Relaxed surfaces of AlZrTe (P4/nmm)

Miller indices refer to the conventional cell with roughly a = 3.9 Å, c = 8.4 Å. A slab's termination, or an adsorbate's site, needn't be the most stable one. Unless it was free, the lattice is the bulk crystal's, which may come from another functional.

A (001) slab (4 Al, 4 Te and 4 Zr atoms), relaxed in r2SCAN+rVV10:
12
Lattice="3.8859 0 0 0 3.8859 0 0 0 30.3941" pbc="T T F"
Te 2.914 2.914 7.404
Zr 0.971 0.971 8.489
Al 2.914 0.971 10.783
Al 0.971 2.914 10.783
Zr 2.914 2.914 13.065
Te 0.971 0.971 14.049
Te 2.914 2.914 16.345
Zr 0.971 0.971 17.329
Al 2.914 0.971 19.612
Al 0.971 2.914 19.612
Zr 2.914 2.914 21.905
Te 0.971 0.971 22.99

A (102) slab (10 Al, 10 Te and 10 Zr atoms), relaxed in r2SCAN+rVV10:
30
Lattice="3.8859 0 0 0 11.7655 0 0 0 28.2339" pbc="T T F"
Te 2.914 8.094 7.057
Al 2.914 5.486 7.594
Te 0.971 0.601 8.023
Zr 2.914 2.721 7.963
Zr 0.971 7.525 9.137
Al 0.971 4.58 9.183
Zr 2.914 0.446 10.393
Al 2.914 3.372 10.694
Te 0.971 10.098 10.946
Te 2.914 7.104 11.227
Al 0.971 2.064 12.028
Zr 0.971 5.104 12.114
Zr 2.914 9.653 13.181
Al 2.914 0.863 13.434
Te 0.971 7.62 14.027
Te 2.914 4.575 14.207
Al 0.971 11.332 14.8
Zr 0.971 2.542 15.053
Zr 2.914 7.091 16.119
Al 2.914 10.131 16.206
Te 0.971 5.09 17.007
Te 2.914 2.097 17.288
Al 0.971 8.823 17.54
Zr 0.971 11.748 17.841
Zr 2.914 4.67 19.097
Al 2.914 7.614 19.051
Te 2.914 11.594 20.211
Zr 0.971 9.474 20.271
Al 0.971 6.709 20.64
Te 0.971 4.101 21.177

A (215) slab (18 Al, 18 Te and 18 Zr atoms), relaxed in r2SCAN+rVV10:
54
Lattice="8.6891 0 0 0 12.3906 0 0 0 26.4148" pbc="T T F"
Te 4.133 2.984 7.674
Te 8.654 8.527 7.665
Zr 5.868 8.232 8.016
Al 5.062 5.484 8.072
Te 4.814 10.814 8.433
Al 7.414 5.979 8.962
Zr 2.318 9.358 9.09
Zr 6.533 3.164 9.176
Te 0.592 3.279 9.498
Al 1.446 6.638 9.653
Te 1.286 11.923 9.719
Al 4.034 7.064 9.896
Zr 7.488 10.37 10.009
Zr 3.172 4.299 10.206
Al 6.596 7.701 10.718
Te 6.49 0.64 10.902
Zr 3.895 11.639 11.204
Al 0.494 8.372 11.316
Te 5.696 4.108 11.624
Zr 8.326 5.444 11.558
Al 3.14 8.81 11.781
Te 2.996 1.868 12.152
Al 5.697 9.518 12.348
Zr 0.389 0.486 12.36
Zr 4.822 6.646 12.841
Te 2.185 5.301 12.88
Al 8.248 10.097 12.995
Al 2.179 10.621 13.42
Te 8.242 3.026 13.534
Zr 5.605 1.681 13.574
Zr 1.349 7.841 14.054
Al 4.73 11.199 14.067
Te 7.431 6.459 14.263
Al 7.287 11.908 14.634
Te 4.731 4.219 14.791
Zr 2.101 2.883 14.857
Al 1.244 12.346 15.099
Zr 6.532 9.078 15.211
Te 3.937 7.687 15.513
Al 3.831 0.626 15.697
Zr 7.255 4.028 16.208
Zr 2.939 10.348 16.406
Al 6.393 1.263 16.519
Te 0.452 8.795 16.696
Al 0.292 1.689 16.762
Te 1.146 5.048 16.917
Zr 3.894 5.163 17.238
Zr 8.109 11.36 17.324
Al 3.013 2.348 17.453
Te 5.613 9.904 17.982
Al 5.365 2.843 18.343
Zr 4.559 0.095 18.399
Te 6.294 5.343 18.741
Te 1.773 12.191 18.75

A (113) slab (12 Al, 12 Te and 12 Zr atoms), relaxed in r2SCAN+rVV10:
36
Lattice="5.4955 0 0 2.7477 12.0821 0 0 0 27.5118" pbc="T T F"
Te 5.495 3.906 7.555
Zr 2.748 3.739 8.493
Te 5.495 9.294 8.931
Al 1.438 6.288 9.044
Al 4.058 6.288 9.044
Te 2.748 1.079 9.328
Zr 2.748 8.921 9.514
Zr 5.495 2.096 10.132
Al 1.373 4.527 10.978
Al 4.122 4.527 10.978
Te 2.748 11.424 11.224
Zr 5.495 7.147 11.356
Zr 2.748 0.132 12.127
Te 2.748 7.888 12.083
Al 1.368 2.672 12.808
Al 4.127 2.672 12.808
Te 5.495 9.567 13.333
Zr 2.748 5.271 13.489
Zr 2.748 10.354 14.023
Te 5.495 6.057 14.179
Al 1.38 0.871 14.704
Al 4.116 0.871 14.704
Zr 5.495 3.411 15.385
Te 2.748 7.737 15.428
Zr 5.495 8.478 16.156
Te 2.748 4.2 16.288
Al 4.122 11.097 16.534
Al 6.869 11.097 16.534
Zr 2.748 1.447 17.38
Zr 2.748 6.703 17.998
Te 5.495 2.463 18.184
Al 4.058 9.336 18.468
Al 6.933 9.336 18.468
Te 5.495 6.331 18.581
Zr 2.748 11.886 19.019
Te 5.495 11.719 19.957
